Relaxed point defects in Zr3TiO8 (I-42m)

Each is one defect in a periodic cell, named by the atoms that it adds and removes. Nearby atoms may have rearranged, and its site needn't be the most stable one. Unless it was free, the lattice is the bulk crystal's, which may come from another functional.

Cr in place of one Ti atom (CrO40Ti4Zr15, charge +2), loosely relaxed in r2SCAN:
60
Lattice="7.5622 2.5207 -5.2308 -2.5207 7.5622 -5.2308 7.5622 2.5207 5.2308" pbc="T T T"
O 4.039 9.042 -8.756
Zr 5.1 7.473 -7.921
Zr 7.548 10.044 -7.889
O 6.553 8.538 -6.925
O 3.602 6.548 -6.844
O 1.588 8.633 -6.801
O 6.196 6.132 -6.256
O 8.963 8.963 -6.221
O 4.054 9.087 -6.115
Ti 5.024 5.074 -5.273
Zr 7.606 7.547 -5.296
Zr 2.508 7.519 -5.167
Ti 10.05 10.066 -5.19
O 6.038 9.091 -4.351
O 6.164 3.956 -4.324
O -1.12 6.128 -4.322
O 3.926 6.164 -4.242
O 8.97 6.183 -4.239
O 11.198 8.943 -4.241
O 8.992 11.236 -4.208
O 6.489 6.628 -3.665
O 3.589 3.609 -3.635
O 1.453 6.479 -3.633
O 8.576 8.644 -3.619
O 8.569 3.561 -3.526
O 3.501 8.577 -3.543
Zr 5.055 2.561 -2.663
Zr 7.504 5.127 -2.694
Zr 2.52 5.042 -2.618
Zr 4.998 7.576 -2.576
Zr 10.083 7.561 -2.618
Zr 7.649 10.144 -2.546
O 6.054 4.062 -1.694
O 6.084 9.075 -1.709
O 1.088 3.971 -1.6
O 11.021 3.967 -1.569
O 3.957 6.107 -1.601
O 9.003 6.052 -1.615
O 3.645 3.633 -0.991
O 11.464 6.447 -0.993
O 6.412 6.466 -1.028
O 8.705 8.674 -0.994
O 1.439 1.395 -0.912
O 8.559 3.508 -0.885
O 3.61 8.68 -0.912
Zr 4.999 5.054 -0.065
Ti 2.551 2.537 0.041
Cr 7.564 2.521 -0.001
Ti 7.577 7.529 -0.045
Zr 10.098 5.082 0.062
O 6.573 3.515 0.88
O 3.616 1.37 1.021
O 8.681 6.443 0.986
O 4.032 3.962 1.611
O 6.116 5.979 1.564
O 9.107 4.033 1.691
Zr 4.954 2.463 2.688
Zr 7.601 5.026 2.655
O 6.525 3.522 3.518
Zr 7.562 2.522 5.228

Cr in place of one Ti atom (CrO40Ti4Zr15, atomic moments summing to 1.8 μB), loosely relaxed in r2SCAN:
60
Lattice="7.5622 2.5207 -5.2308 -2.5207 7.5622 -5.2308 7.5622 2.5207 5.2308" pbc="T T T"
O 3.999 9.036 -8.817
Zr 5.048 7.556 -7.854
Zr 7.552 10.08 -7.846
O 3.57 6.527 -6.869
O 1.496 8.604 -6.866
O 6.544 8.574 -6.898
O 6.166 6.154 -6.201
O 3.962 8.992 -6.175
O 8.968 8.961 -6.198
Ti 5.034 5.039 -5.238
Zr 2.532 7.573 -5.225
Zr 7.556 7.577 -5.241
Ti 10.084 10.077 -5.225
O 6.168 3.925 -4.28
O -1.122 6.16 -4.279
O 3.923 6.162 -4.265
O 8.967 6.172 -4.262
O 6.129 8.998 -4.293
O 11.204 8.954 -4.265
O 8.968 11.206 -4.264
O 3.574 3.575 -3.601
O 8.607 3.572 -3.588
O 1.471 6.515 -3.6
O 6.518 6.536 -3.6
O 3.543 8.586 -3.573
O 8.597 8.611 -3.594
Zr 5.045 2.521 -2.619
Zr 2.518 5.041 -2.616
Zr 7.555 5.049 -2.619
Zr 5.038 7.57 -2.616
Zr 10.081 7.563 -2.619
Zr 7.57 10.091 -2.617
O 6.065 4.019 -1.664
O 1.053 3.985 -1.631
O 11.112 3.995 -1.635
O 3.992 6.091 -1.637
O 9.039 6.073 -1.64
O 6.093 9.039 -1.649
O 1.406 1.391 -0.956
O 3.644 3.637 -0.966
O 6.444 6.442 -0.972
O 11.475 6.441 -0.971
O 3.64 8.683 -0.956
O 8.695 8.676 -0.969
O 8.651 3.6 -0.942
Ti 2.518 2.526 0.004
Cr 7.56 2.52 -0.001
Zr 5.052 5.032 -0.01
Zr 10.071 5.029 0.009
Ti 7.566 7.563 -0.008
Zr 5.042 10.079 -0.002
O 6.478 3.606 0.94
O 3.639 1.402 0.967
O 8.685 6.446 0.963
O 4.01 3.996 1.638
O 6.089 6.07 1.631
O 9.065 4.022 1.662
Zr 5.035 2.513 2.616
Zr 7.564 5.036 2.612
O 6.516 3.563 3.581

Cr in place of one Ti atom (CrO40Ti4Zr15, charge -2, atomic moments summing to 1.8 μB), loosely relaxed in r2SCAN:
60
Lattice="7.5622 2.5207 -5.2308 -2.5207 7.5622 -5.2308 7.5622 2.5207 5.2308" pbc="T T T"
O 3.948 9.015 -8.851
Zr 5.016 7.626 -7.819
Zr 7.529 10.046 -7.836
O 6.599 8.515 -6.927
O 1.488 8.631 -6.898
O 3.608 6.507 -6.838
O 6.221 6.118 -6.21
O 8.968 8.92 -6.184
O 3.97 9.008 -6.191
Zr 2.586 7.646 -5.251
Ti 5.035 5.029 -5.209
Zr 7.581 7.504 -5.226
Ti 10.081 10.083 -5.244
Cr 5.042 10.081 -4.928
O 6.183 3.845 -4.286
O -1.137 6.245 -4.281
O 3.92 6.247 -4.252
O 6.291 8.792 -4.298
O 11.211 8.994 -4.254
O 8.874 11.157 -4.282
O 8.962 6.138 -4.249
O 3.571 3.567 -3.592
O 8.66 3.598 -3.624
O 6.508 6.397 -3.601
O 1.475 6.52 -3.591
O 11.502 6.546 -3.563
O 8.67 8.586 -3.566
O 3.741 8.792 -3.643
Zr 5.099 7.527 -2.655
Zr 5.069 2.557 -2.605
Zr 2.519 5.041 -2.618
Zr 7.586 4.979 -2.585
Zr 10.081 7.562 -2.55
Zr 7.589 10.044 -2.627
O 11.119 3.969 -1.666
O 6.008 4.083 -1.696
O 3.939 6.149 -1.653
O 6.087 9.03 -1.673
O 1.107 3.925 -1.648
O 9.001 6.093 -1.606
O 1.434 1.359 -0.984
O 8.64 3.588 -0.96
O 3.643 3.674 -0.953
O 11.455 6.386 -0.953
O 6.388 6.476 -0.981
O 3.614 8.714 -0.982
O 8.716 8.735 -0.955
Ti 2.519 2.521 -0.014
Zr 10.017 4.955 -0.018
Zr 5.025 5.098 0.003
Ti 7.567 7.572 0.023
Zr 5.043 10.082 -0.033
O 3.733 1.45 0.946
O 6.316 3.811 0.932
O 8.686 6.353 0.981
O 8.865 3.812 1.587
O 6.102 6.212 1.628
Zr 5.014 2.559 2.603
Zr 7.504 5.076 2.574
O 6.52 3.567 3.555

Cr in place of one Ti atom (CrO40Ti4Zr15, charge +1, atomic moments summing to 0.9 μB), loosely relaxed in r2SCAN:
60
Lattice="7.5622 2.5207 -5.2308 -2.5207 7.5622 -5.2308 7.5622 2.5207 5.2308" pbc="T T T"
O 4.023 9.042 -8.784
Zr 5.076 7.508 -7.898
Zr 7.549 10.06 -7.876
O 3.591 6.537 -6.855
O 6.552 8.55 -6.927
O 1.548 8.623 -6.829
O 6.182 6.141 -6.232
O 8.964 8.962 -6.211
O 4 9.036 -6.118
Ti 5.025 5.057 -5.26
Zr 7.578 7.564 -5.276
Zr 2.523 7.549 -5.19
Cr 5.042 10.082 -5.233
Ti 10.067 10.068 -5.204
O 6.165 3.943 -4.31
O -1.12 6.143 -4.308
O 3.926 6.164 -4.252
O 11.202 8.946 -4.25
O 6.084 9.038 -4.348
O 8.967 6.179 -4.249
O 8.982 11.222 -4.232
O 3.582 3.594 -3.62
O 8.583 3.565 -3.554
O 1.462 6.494 -3.619
O 6.5 6.589 -3.638
O 8.586 8.631 -3.609
O 3.514 8.578 -3.54
Zr 7.526 5.097 -2.668
Zr 5.051 2.543 -2.649
Zr 2.519 5.041 -2.617
Zr 5.017 7.573 -2.587
Zr 10.083 7.562 -2.619
Zr 7.617 10.12 -2.57
O 6.055 4.048 -1.696
O 6.087 9.061 -1.681
O 1.073 3.978 -1.613
O 11.06 3.977 -1.597
O 3.972 6.099 -1.616
O 9.018 6.062 -1.627
O 3.646 3.634 -0.98
O 11.469 6.441 -0.984
O 6.426 6.456 -1.003
O 8.703 8.677 -0.985
O 1.425 1.394 -0.926
O 8.612 3.557 -0.887
O 3.624 8.68 -0.926
Ti 2.535 2.535 0.026
Zr 5.029 5.041 -0.045
Zr 10.082 5.054 0.043
Ti 7.575 7.547 -0.03
Zr 5.041 10.082 -0.002
O 6.525 3.57 0.882
O 3.625 1.384 0.998
O 8.682 6.442 0.975
O 4.022 3.974 1.622
O 6.106 6.019 1.594
O 9.093 4.031 1.693
Zr 7.584 5.03 2.641
Zr 4.987 2.485 2.664
O 6.523 3.538 3.547

Cr in place of one Ti atom (CrO96Ti11Zr36, charge -1, atomic moments summing to 2.7 μB), relaxed in r2SCAN:
144
Lattice="7.5622 7.5622 5.2308 7.5622 -7.5622 -5.2308 -5.0415 5.0415 -10.4616" pbc="T T T"
O 3.55 -1.456 -14.092
Zr 2.458 -0.068 -13.057
O 4.156 -4.091 -12.151
O 3.868 1.066 -12.112
O 3.501 -1.423 -11.438
O 6.292 1.344 -11.436
O 1.242 1.465 -11.394
Ti 7.502 2.477 -10.602
Zr 4.876 -0.09 -10.496
Ti 2.483 2.515 -10.495
Zr 5.06 4.99 -10.484
Cr 2.51 -2.506 -10.125
O 3.842 -3.748 -9.513
O 6.255 -1.457 -9.534
O 3.464 1.275 -9.532
O 8.496 1.343 -9.53
O 6.434 3.543 -9.521
O -3.636 3.649 -9.526
O 1.395 3.672 -9.527
O 3.74 -1.242 -8.874
O 3.971 3.912 -8.871
O 6.268 -3.96 -8.807
O 5.914 0.938 -8.775
O 0.913 1.093 -8.771
O 9.065 4.015 -8.849
O -1.031 4.07 -8.806
O 6.049 5.984 -8.786
O 1.049 6.1 -8.825
Zr 5.052 -2.549 -7.889
Zr 2.441 0.06 -7.87
Zr -2.585 5.048 -7.869
Zr 2.533 5.02 -7.903
Zr -0.073 7.515 -7.855
Zr 5.022 7.487 -7.858
Zr 7.528 0.072 -7.844
Zr 5.106 2.549 -7.832
Zr -0.019 2.622 -7.808
Zr 10.107 2.623 -7.791
Zr 7.618 5.039 -7.848
O 6.54 -6.497 -6.864
O 6.498 -1.442 -6.887
O 3.649 1.439 -6.889
O 8.664 1.493 -6.89
O 1.583 3.519 -6.905
O 6.595 3.571 -6.89
O -1.592 6.525 -6.918
O 3.424 6.578 -6.94
O 8.409 6.649 -6.93
O 1.319 8.671 -6.867
O 3.655 -3.649 -6.838
O -1.375 1.423 -6.837
O 6.33 8.717 -6.837
O 6.212 -3.895 -6.184
O 3.94 -1.166 -6.232
O 8.97 -1.098 -6.232
O 1.242 1.08 -6.165
O 6.264 1.163 -6.191
O -0.986 3.887 -6.156
O 4.013 3.939 -6.222
O 9.058 3.97 -6.199
O 0.989 6.17 -6.19
O 5.997 6.225 -6.167
O 3.75 8.982 -6.181
Ti 5.061 -5.034 -5.282
Zr 2.549 -2.548 -5.26
Zr 7.579 -2.495 -5.253
Ti 0.047 -0.025 -5.266
Ti 5.098 -0.013 -5.34
Zr 7.703 2.605 -5.257
Ti 4.987 10.089 -5.34
Ti 10.119 -0.021 -5.242
Zr -2.419 2.507 -5.184
Zr 2.624 2.508 -5.249
Zr 2.389 7.562 -5.24
Zr 7.432 7.602 -5.197
Ti 0.008 5.038 -5.095
Ti 5.02 5.053 -5.121
O 6.159 -6.153 -4.28
O 8.999 -3.875 -4.284
O 1.165 -1.137 -4.285
O 6.212 -1.062 -4.296
O 11.249 -1.124 -4.282
O 4.058 1.123 -4.301
O 9.104 1.225 -4.301
O 1.26 3.898 -4.281
O 6.306 3.97 -4.286
O 3.746 6.162 -4.315
O 8.722 6.283 -4.302
O -0.981 1.124 -4.242
O 5.998 9.001 -4.242
O 6.556 -3.526 -3.567
O 3.594 -1.514 -3.616
O 8.669 -1.412 -3.641
O 1.624 1.49 -3.577
O 6.68 1.565 -3.563
O 3.729 3.633 -3.644
O 8.836 3.759 -3.639
O 1.301 6.428 -3.625
O 6.309 6.504 -3.599
O 11.682 1.443 -3.538
O 3.396 8.584 -3.547
Zr 2.54 5.052 -2.667
Zr 7.537 5.124 -2.678
Zr 5.047 -2.558 -2.599
Zr 10.051 -2.57 -2.631
Zr 12.651 -0.056 -2.588
Zr 2.584 -0.042 -2.626
Zr 7.575 -0.006 -2.624
Zr 0.107 2.474 -2.615
Zr 5.127 2.508 -2.633
Zr 10.153 2.487 -2.645
Zr 4.956 7.672 -2.595
O 1.084 -1.074 -1.664
O 6.085 -1.03 -1.67
O 9.107 0.992 -1.689
O 4.037 1.065 -1.674
O 6.141 3.987 -1.652
O 4 6.096 -1.666
O 9.048 6.067 -1.658
O 11.182 -1.14 -1.637
O 1.104 3.988 -1.64
O 8.685 -1.426 -0.999
O 3.64 -1.34 -0.968
O 1.424 1.393 -0.975
O 6.481 1.397 -0.959
O 8.751 3.583 -0.989
O 3.681 3.656 -1.003
O 6.481 6.406 -0.978
O 11.512 1.322 -0.932
O 3.734 8.656 -0.922
Zr 0.009 0.004 -0.032
Zr 5.049 0.03 -0.013
Ti 7.6 2.536 -0.002
Ti 2.534 2.57 -0.041
Zr 5.073 5.043 -0.024
O 8.7 1.343 0.923
O 3.654 1.444 0.921
O 11.506 3.574 0.991
O 6.471 3.655 0.953
O 4.008 4.003 1.627
O 9.036 3.952 1.617
O 6.128 6.084 1.616
Zr 7.565 4.994 2.601
O 6.184 6.181 4.248
